Relaxed point defects in Y2WO6 (P2/c)

Each is one defect in a periodic cell, named by the atoms that it adds and removes. Nearby atoms may have rearranged, and its site needn't be the most stable one. Unless it was free, the lattice is the bulk crystal's, which may come from another functional.

Ca in place of one Y atom (CaO48W8Y15, charge +1), loosely relaxed in r2SCAN:
72
Lattice="7.6215 -5.3386 0.0032 7.6215 5.3386 0.0032 -2.8408 0 11.0023" pbc="T T T"
O 6.178 1.981 0.34
O 6.438 -3.574 0.518
O 2.491 0.06 0.794
O 10.17 0.12 0.794
Y 5.162 -1.708 0.907
Y 12.669 -1.517 0.976
O 10.659 -2.438 1.109
W 8.976 -1.266 1.237
O 10.671 2.862 1.155
O 7.222 -0.666 1.292
W 8.981 4.013 1.254
O 7.22 4.57 1.25
O 8.571 -2.709 2.48
O 4.805 -0.189 2.538
O 8.571 2.6 2.53
O 12.442 -0.131 2.6
Y 6.937 -4.37 2.743
Y 3.101 1.278 2.704
Y 6.896 0.992 2.834
Y 10.708 1.302 2.787
O 5.264 -2.726 3.017
O 1.382 -0.172 3.003
O 9.028 -0.147 3
O 5.277 2.642 3.006
W 4.83 -1.311 4.26
O 6.582 -0.725 4.317
O 3.185 2.882 4.323
W 4.849 4.032 4.311
O 6.594 4.602 4.336
O 3.17 -2.471 4.382
Y 8.722 -1.612 4.601
O 3.66 0.098 4.722
Y 8.716 3.704 4.664
O 11.346 0.114 4.787
O 7.312 -3.431 4.936
O 7.371 1.9 5.006
O 5.029 -1.856 6.035
O 5.008 3.471 6.078
O 8.656 -0.095 6.267
Y 3.695 1.638 6.31
Y 3.733 -3.689 6.384
O 0.899 -0.166 6.382
O 9.269 -2.849 6.53
W 7.57 -3.926 6.666
O 5.819 0.828 6.748
O 9.28 2.467 6.658
W 7.58 1.362 6.775
O 5.93 -4.665 6.994
O 7.136 -2.462 7.837
O 3.449 0.134 7.935
O 10.943 0.145 7.986
O 7.191 2.842 8.046
Y 9.202 -1.304 8.171
Y 5.508 -0.977 8.199
Y 1.793 -1.328 8.275
Y 5.324 4.212 8.304
O 3.85 -2.669 8.509
O 7.607 0.249 8.481
O 3.684 2.71 8.539
O 0.702 0.772 8.616
O 1.461 1.859 9.325
W 3.379 -4.11 9.74
W 3.482 1.188 9.722
O 5.097 -4.743 9.767
O 5.222 0.748 9.78
O 1.754 -2.933 9.865
O 2.532 -0.321 10.22
O 9.874 -0.244 10.178
Y 7.314 1.674 10.183
Ca 7.011 -3.651 10.267
O 5.847 -1.738 10.497
O 5.904 3.42 10.501

Ca in place of one Y atom (CaO48W8Y15, charge +3), loosely relaxed in r2SCAN:
72
Lattice="7.6215 -5.3386 0.0032 7.6215 5.3386 0.0032 -2.8408 0 11.0023" pbc="T T T"
O 6.561 -3.492 0.486
O 6.541 1.876 0.537
O 10.273 0.208 0.593
Y 5.184 -1.697 0.827
Y 5.142 3.643 0.86
W 9.059 -1.075 0.966
O 2.241 0.094 0.989
O 10.63 2.873 0.974
W 8.93 3.895 0.997
O 7.262 -0.868 1.232
O 7.223 4.543 1.244
O 10.099 -2.496 1.423
O 4.952 -0.264 2.508
O 12.312 -0.231 2.492
O 8.652 2.787 2.529
Y 6.635 -4.466 2.625
Y 10.713 1.377 2.721
O 9.059 -0.166 2.798
Y 6.895 0.951 2.752
Ca 3.311 1.193 2.817
O 5.199 -2.792 2.919
O 5.248 2.61 2.928
O 1.156 0.536 3.464
O 8.331 -3.493 3.969
W 4.939 -1.351 4.245
W 4.788 3.979 4.242
O 6.547 4.512 4.237
O 3.18 -2.44 4.344
O 6.729 -0.856 4.262
O 3.209 2.826 4.372
Y 1.092 -1.598 4.697
Y 9.004 -1.31 4.692
O 11.183 0.047 4.694
O 3.848 0.048 4.756
O 7.209 -3.636 4.903
O 7.444 1.835 4.899
O 5.142 -1.941 5.996
O 4.988 3.481 6.03
Y 3.672 -3.683 6.31
O 1.169 -0.03 6.309
O 8.828 0.014 6.347
Y 3.64 1.622 6.334
O 9.131 -2.806 6.556
O 9.248 2.564 6.588
O 5.88 -4.546 6.654
O 5.818 0.808 6.654
W 7.564 1.361 6.698
W 7.613 -4.044 6.92
O 7.175 2.784 7.932
O 3.421 0.187 8.035
O 11.026 0.175 8.004
O 7.2 -2.627 8.112
Y 5.498 -0.959 8.141
Y 5.427 4.346 8.141
Y 1.772 -1.276 8.238
Y 9.278 -1.282 8.316
O 3.865 -2.628 8.438
O 7.57 0.198 8.402
O 0.011 0.205 8.503
O 3.716 2.722 8.51
O 5.214 -4.636 9.734
W 3.458 -4.045 9.706
O 1.812 -2.887 9.823
O 5.179 0.732 9.809
W 3.439 1.303 9.781
Y 7.341 1.699 9.969
O 1.654 2.472 10.033
Y 7.197 -3.702 10.211
O 9.97 -0.127 10.232
O 6.038 -1.753 10.28
O 2.282 -0.093 10.252
O 5.875 3.403 10.279

Ca in place of one Y atom (CaO48W8Y15, charge +2, atomic moments summing to 0.9 μB), loosely relaxed in r2SCAN:
72
Lattice="7.6215 -5.3386 0.0032 7.6215 5.3386 0.0032 -2.8408 0 11.0023" pbc="T T T"
O 6.318 -3.427 0.531
O 6.524 1.801 0.54
O 10 0.049 0.733
Y 4.975 -1.527 0.873
O 2.679 -0.062 0.884
Y 5.165 3.688 0.86
O 10.558 -2.437 1.134
O 7.366 -0.933 1.059
O 10.634 2.761 1.077
O 7.243 4.658 1.148
W 8.983 4.01 1.249
W 9.042 -1.285 1.569
O 12.409 -0.185 2.509
O 4.884 -0.135 2.54
O 8.577 2.592 2.487
O 8.579 -2.785 2.681
Y 6.887 -4.373 2.783
Y 6.856 1.033 2.801
Y 3.082 1.256 2.776
Y 10.79 1.328 2.754
O 5.215 -2.699 2.955
O 1.358 -0.201 2.954
O 5.227 2.617 2.951
O 9.063 -0.226 3.081
W 4.853 -1.328 4.278
O 6.617 -0.783 4.296
W 4.823 4.029 4.261
O 6.584 4.565 4.266
O 3.164 -2.474 4.366
O 3.167 2.886 4.361
Y 8.694 3.693 4.647
O 3.722 0.097 4.705
O 11.369 0.136 4.732
Y 8.674 -1.729 4.8
O 7.386 1.832 4.942
O 7.299 -3.491 5.007
O 5.017 -1.892 6.034
O 5.043 3.477 6.025
O 1.09 -0.061 6.233
O 8.835 -0.056 6.304
Y 3.707 1.649 6.345
Y 3.655 -3.704 6.388
O 9.212 2.502 6.624
O 5.747 -4.574 6.744
O 9.268 -2.87 6.665
O 5.829 0.722 6.658
W 7.58 1.305 6.73
W 7.509 -4.021 6.775
O 7.2 -2.549 7.937
O 3.398 0.204 8.012
O 7.139 2.69 7.984
Y 5.468 -0.985 8.134
Y 1.677 -1.197 8.151
Y 5.541 4.298 8.167
Y 9.304 -1.263 8.277
O 11.157 0.229 8.302
O -0.102 0.139 8.401
O 7.581 0.176 8.441
O 3.684 -2.55 8.468
O 3.927 2.688 8.464
W 3.47 1.324 9.746
W 3.126 -3.87 9.801
O 1.62 -2.777 9.817
O 5.187 0.629 9.774
O 1.921 2.592 9.897
O 5.288 -3.894 9.968
O 5.774 -2.632 10.084
Y 7.173 1.621 10.131
O 2.207 -0.022 10.185
Ca 0.076 1.407 10.221
O 9.688 0.021 10.279
O 5.953 3.569 10.437

Ca in place of one Y atom (CaO96W16Y31, charge -1), relaxed in r2SCAN:
144
Lattice="-4.7807 0 -11.0055 7.6215 -10.6772 0.0032 -7.6215 -10.6772 -0.0032" pbc="T T T"
O -5.935 -14.166 -10.481
O -5.956 -8.827 -10.478
O 1.694 -8.835 -10.459
O -5.946 -3.478 -10.485
O -2.298 -15.904 -10.231
Y -7.263 -12.341 -10.152
Y 0.335 -12.336 -10.15
O -9.92 -10.556 -10.235
O -2.271 -10.605 -10.195
Y -7.266 -7.001 -10.152
O -2.307 -5.191 -10.234
Y 0.347 -7.017 -10.146
O -1.739 -13.175 -9.869
O -9.361 -13.137 -9.866
O -9.362 -7.809 -9.865
W -3.413 -17.338 -9.756
O -5.169 -16.778 -9.774
W -3.403 -11.998 -9.764
O -5.166 -11.436 -9.775
O 2.448 -11.443 -9.767
O -1.738 -7.76 -9.805
W -3.404 -6.656 -9.781
W -3.415 -1.314 -9.757
O -5.183 -6.096 -9.747
O -3.821 -18.764 -8.49
O -3.817 -13.43 -8.481
O -7.601 -10.878 -8.495
O 0.024 -10.876 -8.481
O -3.839 -8.088 -8.495
O -7.607 -5.538 -8.487
O 0.026 -5.533 -8.485
O -3.824 -2.74 -8.494
Y -5.485 -15.048 -8.254
Y -5.482 -9.705 -8.264
Y -9.296 -9.408 -8.258
Y -1.695 -9.409 -8.262
Y -5.486 -4.373 -8.26
Y -1.681 -4.072 -8.256
Y -1.683 -14.753 -8.249
Y 2.133 -9.708 -8.241
O -3.377 -16.223 -8.015
O -7.149 -13.421 -8.019
O 0.462 -13.422 -8.017
O -3.391 -10.878 -8.004
O -7.156 -8.082 -8.016
O 0.472 -8.084 -8.006
O -3.379 -5.527 -8.013
O -3.373 -0.198 -8.019
W -7.561 -11.995 -6.753
W -7.567 -6.657 -6.752
O -5.805 -16.777 -6.731
W 0.056 -11.999 -6.748
O -5.808 -11.438 -6.733
O 1.815 -11.447 -6.73
W 0.058 -6.655 -6.748
O -5.811 -6.096 -6.731
O -1.616 -18.484 -6.646
O -1.616 -13.152 -6.639
O -1.615 -7.808 -6.642
O -1.611 -2.469 -6.643
Y -3.713 -17.697 -6.35
Y -3.708 -12.346 -6.361
Y -3.708 -7.006 -6.375
Y -3.701 -1.661 -6.356
O -1.063 -15.901 -6.269
O -8.673 -10.559 -6.284
O -1.066 -10.568 -6.276
O -1.061 -5.219 -6.275
O -5.043 -14.165 -6.028
O -5.045 -8.823 -6.032
O 2.584 -8.836 -6.033
O -5.041 -3.485 -6.029
O 0.265 -17.872 -4.98
O -7.36 -12.532 -4.98
O 0.261 -12.534 -4.976
O 0.255 -7.186 -4.978
O 3.943 -10.783 -4.759
O -3.717 -16.132 -4.733
O -3.722 -10.796 -4.735
Y -1.072 -9.014 -4.653
O -3.718 -5.46 -4.735
Y -1.072 -19.692 -4.648
Y -1.072 -14.353 -4.643
Y -1.07 -3.675 -4.645
O -3.145 -18.891 -4.371
O -3.161 -13.549 -4.362
O -3.164 -8.209 -4.369
O -3.162 -2.876 -4.365
O 1.027 -15.262 -4.274
W -4.835 -14.7 -4.255
W 2.785 -14.705 -4.258
O -6.59 -9.921 -4.28
O 1.015 -9.915 -4.285
W -4.835 -9.36 -4.264
O 1.032 -4.582 -4.268
W 2.782 -9.365 -4.24
O -1.395 -21.154 -2.987
O -1.403 -15.821 -2.986
O -5.247 -13.269 -2.994
O 2.376 -13.282 -2.992
O -1.416 -10.481 -3.001
O -5.246 -7.937 -2.996
O 2.39 -7.902 -3.049
O -1.402 -5.142 -2.987
Y 0.708 -16.996 -2.754
Y -3.102 -11.945 -2.754
Y 4.519 -11.933 -2.767
Y 0.718 -11.636 -2.754
Y -3.098 -6.612 -2.754
Y -3.104 -17.304 -2.748
Y -6.915 -11.636 -2.747
Y 0.722 -6.323 -2.742
O 2.811 -10.495 -2.577
O -0.93 -18.619 -2.535
O -4.791 -15.811 -2.516
O 2.822 -15.825 -2.518
O -0.954 -13.278 -2.514
O -4.799 -10.477 -2.521
O -0.949 -7.94 -2.515
O -0.952 -2.593 -2.519
W -1.366 -4.015 -1.251
W -1.372 -20.03 -1.237
O 0.393 -15.265 -1.232
W -1.364 -14.704 -1.247
O 4.582 -13.543 -1.15
O 0.36 -9.953 -1.217
O -7.22 -9.906 -1.234
W -1.361 -9.37 -1.247
O 0.391 -4.566 -1.235
O -3.033 -13.547 -1.14
O -3.045 -8.196 -1.145
O 4.641 -8.196 -1.126
Y 2.496 -14.357 -0.859
Y -5.126 -14.343 -0.86
Y -5.124 -9.011 -0.86
Ca 2.498 -9.03 -0.853
O -2.483 -16.131 -0.768
O -2.495 -10.799 -0.776
O 5.156 -10.808 -0.778
O -2.483 -5.45 -0.775
O 1.163 -17.869 -0.523
O -6.462 -12.526 -0.528
O 1.167 -12.544 -0.529
O 1.148 -7.148 -0.522

Nb in place of one W atom (NbO48W7Y16, charge +1), loosely relaxed in r2SCAN:
72
Lattice="7.6215 -5.3386 0.0032 7.6215 5.3386 0.0032 -2.8408 0 11.0023" pbc="T T T"
O 6.488 -3.441 0.538
O 6.375 1.877 0.526
O 10.19 0.048 0.763
O 2.505 0.068 0.78
Y 5.092 -1.65 0.852
Y 5.072 3.708 0.862
O 10.678 -2.531 1.127
O 10.64 2.833 1.14
W 9.005 -1.347 1.199
O 7.258 -0.767 1.17
W 8.974 3.995 1.249
O 7.223 4.558 1.219
O 8.601 -2.741 2.481
O 4.812 -0.174 2.49
O 8.555 2.564 2.496
O 12.455 -0.193 2.558
Y 6.922 -4.361 2.727
Y 6.897 0.953 2.717
Y 10.742 1.262 2.746
Y 3.093 1.271 2.764
O 5.243 -2.727 2.968
O 1.401 -0.23 2.968
O 9.031 -0.194 2.954
O 5.258 2.635 3.036
W 4.837 -1.294 4.238
O 3.158 -2.448 4.338
O 6.601 -0.763 4.257
W 4.857 4.043 4.293
O 3.171 2.9 4.426
O 6.611 4.631 4.387
Y 8.691 -1.624 4.592
Y 8.68 3.598 4.595
O 3.78 0.18 4.696
O 7.425 -3.522 4.84
O 11.398 0.171 4.768
O 7.333 1.808 4.978
O 4.987 -1.784 6.014
O 5.056 3.56 6.095
O 1.38 -0.216 6.178
Y 3.657 -3.6 6.345
O 8.713 -0.128 6.276
Y 3.74 1.675 6.366
Nb 0.208 1.196 6.57
O 9.208 2.429 6.639
O 9.197 -2.813 6.741
O 5.778 0.757 6.738
W 7.547 1.273 6.74
O 5.833 -4.039 7.131
O 6.568 -2.986 7.884
O 3.367 0.214 8.043
O 11.097 0.231 8.008
O 7.159 2.654 8.036
Y 1.692 -1.328 8.267
Y 9.445 -1.157 8.266
Y 5.401 -0.925 8.27
Y 5.518 4.338 8.344
O -0.011 0.064 8.406
O 3.795 -2.569 8.53
O 7.553 0.065 8.472
O 3.83 2.757 8.502
O 5.192 -4.605 9.843
W 3.46 -3.99 9.79
O 5.13 0.769 9.818
W 3.374 1.338 9.764
O 1.685 2.502 9.77
O 1.731 -2.893 9.888
Y -0.302 1.543 10.148
O 2.222 -0.075 10.229
O 9.963 -0.092 10.228
Y 7.278 1.61 10.152
O 6.009 -1.893 10.432
O 5.946 3.457 10.468

Nb in place of one W atom (NbO96W15Y32, charge -1), relaxed in r2SCAN:
144
Lattice="-4.7807 0 -11.0055 7.6215 -10.6772 0.0032 -7.6215 -10.6772 -0.0032" pbc="T T T"
O -5.944 -14.165 -10.484
O -5.959 -8.826 -10.473
O 1.689 -8.822 -10.464
O -5.942 -3.49 -10.479
O -2.287 -15.899 -10.243
Y -7.276 -12.348 -10.152
O -9.92 -10.567 -10.24
O -2.302 -10.569 -10.228
Y -7.274 -7.002 -10.152
O -2.305 -5.223 -10.232
Y 0.348 -12.344 -10.146
Y 0.344 -7.006 -10.15
O -9.366 -13.15 -9.865
O -1.744 -13.149 -9.868
O -9.358 -7.804 -9.879
O -1.748 -7.808 -9.863
W -3.416 -17.329 -9.77
O -5.175 -16.772 -9.785
W -3.418 -11.998 -9.763
O -5.177 -11.44 -9.773
O 2.449 -11.443 -9.763
W -3.419 -6.66 -9.756
O -5.177 -6.097 -9.763
W -3.42 -1.321 -9.753
O -3.808 -18.758 -8.525
O -3.828 -13.422 -8.492
O -7.6 -10.882 -8.497
O 0.02 -10.875 -8.486
O -3.828 -8.087 -8.488
O -7.602 -5.538 -8.491
O 0.014 -5.533 -8.492
O -3.825 -2.753 -8.496
Y -5.493 -15.042 -8.262
Y -1.68 -14.752 -8.261
Y -5.495 -9.708 -8.258
Y -9.295 -9.412 -8.275
Y -1.681 -9.413 -8.256
Y -1.685 -4.072 -8.251
Y 2.138 -9.693 -8.23
Y -5.491 -4.371 -8.248
O -3.382 -16.208 -8.038
O -7.158 -13.422 -8.021
O 0.462 -13.429 -8.018
O -3.386 -10.874 -8.019
O -7.146 -8.083 -8.026
O 0.452 -8.073 -8.023
O -3.378 -5.541 -8.012
O -3.368 -0.206 -8.023
W -7.565 -11.996 -6.75
W -7.569 -6.665 -6.752
O -1.609 -18.488 -6.678
O -5.816 -16.76 -6.742
W 0.051 -12.005 -6.747
O 1.808 -11.454 -6.725
O -5.809 -11.438 -6.736
W 0.055 -6.654 -6.748
O -5.81 -6.108 -6.733
O -1.626 -13.16 -6.649
O -1.616 -7.814 -6.64
O -1.613 -2.472 -6.638
Y -3.71 -17.689 -6.366
Y -3.707 -12.34 -6.363
Y -3.707 -7.015 -6.358
O -1.063 -15.905 -6.279
O -8.669 -10.556 -6.292
O -1.08 -10.579 -6.281
O -1.066 -5.222 -6.273
Y -3.702 -1.657 -6.338
O 2.598 -8.808 -6.13
O -5.053 -14.148 -6.036
O -5.047 -8.828 -6.032
O -5.044 -3.493 -6.028
O 0.249 -17.882 -4.98
O 0.249 -12.559 -4.985
O -7.363 -12.529 -4.977
O 0.267 -7.192 -4.98
O -3.732 -16.107 -4.74
O -3.733 -10.801 -4.731
O 3.996 -10.83 -4.724
O -3.725 -5.475 -4.732
Y -1.11 -19.698 -4.646
Y -1.087 -14.363 -4.647
Y -1.063 -9.03 -4.642
Y -1.075 -3.676 -4.64
O -3.12 -18.802 -4.403
O -3.17 -13.536 -4.366
O -3.174 -8.215 -4.362
O -3.169 -2.903 -4.352
O 1.017 -15.274 -4.278
W -4.846 -14.686 -4.263
W 2.777 -14.716 -4.257
O 0.948 -9.954 -4.259
O -6.599 -9.918 -4.274
W -4.845 -9.363 -4.259
Nb 2.772 -9.365 -4.28
O 1.023 -4.578 -4.272
O -1.39 -21.157 -2.965
O -1.408 -15.822 -2.985
O -5.254 -13.261 -2.989
O 2.363 -13.3 -2.994
O -1.436 -10.478 -2.971
O -5.254 -7.939 -2.991
O -1.408 -5.142 -2.985
O 2.386 -7.888 -2.916
Y -3.129 -17.297 -2.76
Y 0.701 -16.997 -2.753
Y 4.502 -11.935 -2.757
Y 0.711 -11.636 -2.762
Y -3.101 -6.615 -2.754
Y -3.114 -11.948 -2.745
Y -6.916 -11.642 -2.746
Y 0.728 -6.324 -2.744
O -0.95 -18.618 -2.504
O -4.8 -15.793 -2.521
O 2.815 -15.832 -2.514
O -0.971 -13.282 -2.518
O 2.783 -10.553 -2.455
O -4.805 -10.478 -2.516
O -0.962 -7.938 -2.508
O -0.949 -2.602 -2.511
W -1.371 -14.704 -1.251
W -1.358 -20.04 -1.235
O 0.386 -15.263 -1.233
O -7.219 -9.918 -1.219
O 0.369 -9.923 -1.208
W -1.379 -9.363 -1.244
O 0.392 -4.583 -1.226
W -1.365 -4.025 -1.248
O 4.584 -13.555 -1.135
O -3.044 -13.548 -1.137
O -3.046 -8.204 -1.14
O 4.595 -8.217 -1.126
Y 2.492 -14.354 -0.863
Y -5.133 -14.348 -0.857
Y -5.128 -9.013 -0.856
Y 2.489 -9.021 -0.878
O -2.492 -16.131 -0.77
O -2.504 -10.794 -0.76
O 5.151 -10.799 -0.759
O -2.484 -5.459 -0.775
O 1.161 -17.868 -0.534
O -6.465 -12.533 -0.525
O 1.148 -12.546 -0.516
O 1.134 -7.197 -0.508

N in place of one O atom (NO47W8Y16, charge +1), loosely relaxed in r2SCAN:
72
Lattice="7.6215 -5.3386 0.0032 7.6215 5.3386 0.0032 -2.8408 0 11.0023" pbc="T T T"
O 6.477 -3.497 0.525
O 6.501 1.874 0.521
O 10.129 0.075 0.78
Y 5.097 3.696 0.828
Y 5.127 -1.687 0.857
O 10.672 -2.501 1.128
O 10.637 2.807 1.085
W 8.845 3.798 1.135
O 7.233 -0.771 1.223
W 8.985 -1.331 1.257
N 2.059 0.114 1.303
O 7.145 4.479 1.271
O 8.604 -2.713 2.548
O 4.81 -0.177 2.512
O 12.433 -0.182 2.515
O 8.561 2.558 2.576
Y 6.889 -4.315 2.688
O 1.525 -0.05 2.724
Y 10.734 1.264 2.747
Y 6.926 0.946 2.758
Y 3.279 1.419 2.843
O 5.249 -2.723 2.977
O 9.03 -0.19 2.991
O 5.277 2.622 3.004
O 6.682 4.622 4.217
O 3.17 -2.446 4.339
W 4.836 -1.304 4.26
O 6.594 -0.759 4.281
W 4.915 4.07 4.267
O 3.214 2.95 4.425
Y 8.701 -1.654 4.655
O 3.722 0.139 4.748
O 11.431 0.161 4.736
Y 8.724 3.643 4.667
O 7.374 -3.48 4.974
O 7.371 1.864 4.97
O 5.043 -1.848 6.023
O 5.139 3.507 6.024
O 1.048 -0.13 6.265
O 8.738 -0.091 6.262
Y 3.714 -3.665 6.362
Y 3.745 1.691 6.389
O 9.252 -2.878 6.641
O 9.253 2.498 6.605
O 5.822 -4.561 6.731
W 7.578 -4.017 6.74
O 5.825 0.749 6.717
W 7.577 1.308 6.734
O 3.381 0.196 8.035
O 11.026 0.193 8.024
O 7.196 2.709 8.006
O 7.173 -2.622 8.052
Y 9.323 -1.284 8.244
Y 5.523 4.37 8.211
Y 1.687 -1.264 8.255
Y 5.503 -0.984 8.252
O 3.855 -2.611 8.492
O 7.607 0.15 8.45
O -0.017 0.182 8.501
O 3.842 2.742 8.501
W 3.44 -4.03 9.742
O 5.189 -4.617 9.797
O 5.181 0.744 9.778
W 3.424 1.312 9.761
O 1.779 -2.856 9.852
O 1.748 2.469 9.861
Y 7.362 1.571 10.11
Y 7.273 -3.679 10.164
O 9.884 -0.085 10.217
O 2.247 -0.085 10.27
O 5.984 3.428 10.36
O 5.951 -1.88 10.485

N in place of one O atom (NO47W8Y16, charge +3), loosely relaxed in r2SCAN:
72
Lattice="7.6215 -5.3386 0.0032 7.6215 5.3386 0.0032 -2.8408 0 11.0023" pbc="T T T"
O 6.634 -3.425 0.487
O 6.498 1.831 0.501
O 10.012 0 0.652
O 2.612 0.023 0.796
Y 5.02 -1.512 0.873
Y 5.147 3.673 0.858
O 10.586 -2.465 1.111
O 10.65 2.796 1.061
O 7.26 -0.777 1.195
W 8.981 4.011 1.238
O 7.241 4.614 1.205
W 8.979 -1.303 1.45
O 12.438 -0.194 2.508
O 4.841 -0.141 2.529
O 8.595 2.579 2.471
O 8.564 -2.783 2.594
Y 10.783 1.299 2.718
Y 6.908 -4.416 2.835
Y 6.882 1.019 2.767
Y 3.088 1.263 2.766
O 5.248 -2.716 2.906
O 9.105 -0.262 3.002
O 1.396 -0.213 2.958
O 5.229 2.599 2.951
W 4.87 -1.328 4.24
O 6.624 -0.768 4.249
W 4.829 4.001 4.246
O 3.194 -2.5 4.337
O 6.595 4.536 4.287
O 3.165 2.857 4.367
Y 8.726 3.671 4.636
Y 8.695 -1.706 4.729
O 3.715 0.067 4.718
O 11.361 0.099 4.712
O 7.413 1.825 4.946
O 7.312 -3.479 5.007
O 5.079 -1.887 5.997
O 5.047 3.432 6.017
Y 3.707 -3.683 6.29
O 1.022 -0.106 6.289
O 8.789 -0.103 6.292
Y 3.696 1.624 6.333
O 9.252 2.479 6.64
O 5.773 -4.596 6.731
O 9.225 -2.88 6.659
O 5.845 0.738 6.689
W 7.606 1.294 6.715
W 7.518 -4.021 6.761
O 3.387 0.181 8.009
O 7.178 2.695 7.999
O 7.168 -2.633 8.074
Y 5.554 4.227 8.104
Y 1.649 -1.213 8.193
Y 5.509 -0.975 8.156
O 11.144 0.239 8.16
Y 9.314 -1.288 8.261
O 3.795 -2.571 8.4
O -0.14 0.139 8.507
O 7.623 0.171 8.475
O 3.846 2.717 8.48
W 3.217 -3.901 9.62
W 3.451 1.313 9.734
O 5.175 0.667 9.758
O 1.719 -2.825 9.858
O 1.79 2.531 9.883
Y 7.187 1.652 10.121
O 2.196 -0.034 10.189
Y -0.124 1.557 10.188
O 9.93 -0.043 10.287
O 5.925 3.569 10.431
O 5.609 -2.324 10.47
N 4.975 -3.559 10.635

N in place of one O atom (NO47W8Y16, charge +2, atomic moments summing to 0.7 μB), loosely relaxed in r2SCAN:
72
Lattice="7.6215 -5.3386 0.0032 7.6215 5.3386 0.0032 -2.8408 0 11.0023" pbc="T T T"
O 6.362 -3.341 0.535
O 6.474 1.968 0.494
O 7.582 5.115 0.635
O 2.781 -0.005 0.739
Y 12.631 -1.658 0.831
O 10.109 0.049 0.81
Y 5.105 -1.499 0.881
O 10.662 -2.518 1.156
W 8.94 -1.336 1.248
O 7.223 -0.695 1.223
O 10.747 2.779 1.206
W 9.249 3.914 1.2
O 8.467 2.696 2.402
O 8.566 -2.719 2.528
O 12.556 -0.174 2.457
O 4.836 -0.143 2.606
Y 6.884 -4.284 2.753
O 1.337 -0.204 2.798
Y 6.925 0.988 2.802
Y 10.795 1.156 2.791
Y 3.101 1.27 2.778
O 5.253 -2.697 3.009
O 9.004 -0.174 3.015
O 5.264 2.619 2.975
O 3.143 -2.553 4.335
W 4.825 -1.335 4.292
W 4.92 3.985 4.287
O 6.645 4.6 4.268
O 6.572 -0.755 4.356
O 3.185 2.858 4.369
Y 1.147 -1.599 4.632
Y 8.719 -1.637 4.673
O 3.559 0.014 4.739
O 11.429 0.085 4.709
O 7.431 1.902 4.946
O 7.319 -3.45 4.971
O 5.091 3.432 6.031
O 4.968 -1.896 6.059
O 0.989 -0.093 6.302
O 8.833 -0.019 6.262
Y 3.676 1.629 6.333
Y 11.259 1.603 6.376
O 9.212 -2.86 6.637
O 5.827 0.757 6.646
O 5.762 -4.606 6.741
W 7.493 -3.999 6.723
W 7.575 1.334 6.709
O 9.256 2.543 6.674
O 7.129 -2.626 8.029
O 3.401 0.178 7.996
O 7.153 2.688 8.009
Y 9.298 -1.273 8.223
Y 1.63 -1.182 8.242
Y 5.471 -0.981 8.205
O 11.063 0.199 8.195
Y 5.531 4.29 8.255
O 7.557 0.134 8.394
O -0.13 0.172 8.538
O 3.836 2.73 8.476
O 3.889 -2.676 8.6
W 3.179 -3.937 9.807
O 5.187 0.712 9.786
W 3.47 1.349 9.761
O 1.731 2.523 9.846
O 1.645 -2.738 9.889
Y 7.333 1.486 10.111
O 2.311 -0.035 10.208
O 9.586 0.023 10.247
Y -0.25 1.66 10.162
N 4.781 -5.11 10.38
O 5.924 -1.944 10.511
O 6.033 3.332 10.505

N in place of one O atom (NO47W8Y16, charge -1), loosely relaxed in r2SCAN:
72
Lattice="7.6215 -5.3386 0.0032 7.6215 5.3386 0.0032 -2.8408 0 11.0023" pbc="T T T"
O 6.45 -3.489 0.533
O 6.476 1.845 0.526
O 2.479 0.122 0.766
O 10.091 0.128 0.775
Y 5.13 -1.667 0.851
Y 5.139 3.659 0.852
O 10.659 -2.456 1.144
O 10.662 2.874 1.147
W 8.989 4.025 1.244
O 7.23 4.576 1.239
W 8.986 -1.315 1.26
O 7.223 -0.762 1.254
O 8.577 -2.756 2.509
O 4.791 -0.195 2.508
O 12.414 -0.199 2.508
O 8.578 2.584 2.504
Y 3.097 1.27 2.742
Y 6.902 -4.367 2.764
Y 6.911 0.971 2.751
Y 10.72 1.267 2.753
O 5.24 -2.738 2.981
O 1.411 -0.207 2.987
O 9.029 -0.206 2.997
O 5.246 2.587 2.975
W 4.831 4.019 4.248
O 6.594 4.55 4.243
W 4.829 -1.311 4.254
O 6.587 -0.76 4.261
O 3.169 2.877 4.34
O 3.172 -2.471 4.362
Y 8.695 3.646 4.64
Y 8.669 -1.712 4.657
O 3.716 0.128 4.722
O 11.35 0.123 4.725
O 7.315 -3.513 4.931
O 7.354 1.847 4.972
O 5.036 -1.82 6.027
O 5.044 3.49 6.017
O 1.008 -0.221 6.264
O 8.653 -0.132 6.271
Y 3.769 -3.686 6.374
Y 3.711 1.676 6.367
N 9.194 -2.912 6.647
O 9.249 2.436 6.645
W 7.685 -3.991 6.724
O 5.813 0.76 6.736
W 7.573 1.314 6.748
O 5.793 -4.531 6.783
O 3.382 0.194 8.016
O 10.976 0.199 8.033
O 7.159 2.748 8.015
O 7.105 -2.583 8.089
Y 1.677 -1.277 8.244
Y 5.524 4.426 8.203
Y 9.269 -1.288 8.256
Y 5.508 -0.988 8.255
O 3.821 -2.597 8.505
O 0.007 0.199 8.5
O 7.607 0.215 8.498
O 3.839 2.741 8.499
W 3.426 1.316 9.745
O 5.16 -4.586 9.793
W 3.407 -4.031 9.757
O 5.181 0.753 9.778
O 1.734 -2.871 9.867
O 1.753 2.463 9.884
Y 7.265 -3.659 10.121
Y 7.267 1.676 10.145
O 2.318 -0.127 10.231
O 9.91 -0.12 10.252
O 5.916 -1.846 10.501
O 5.944 3.495 10.48
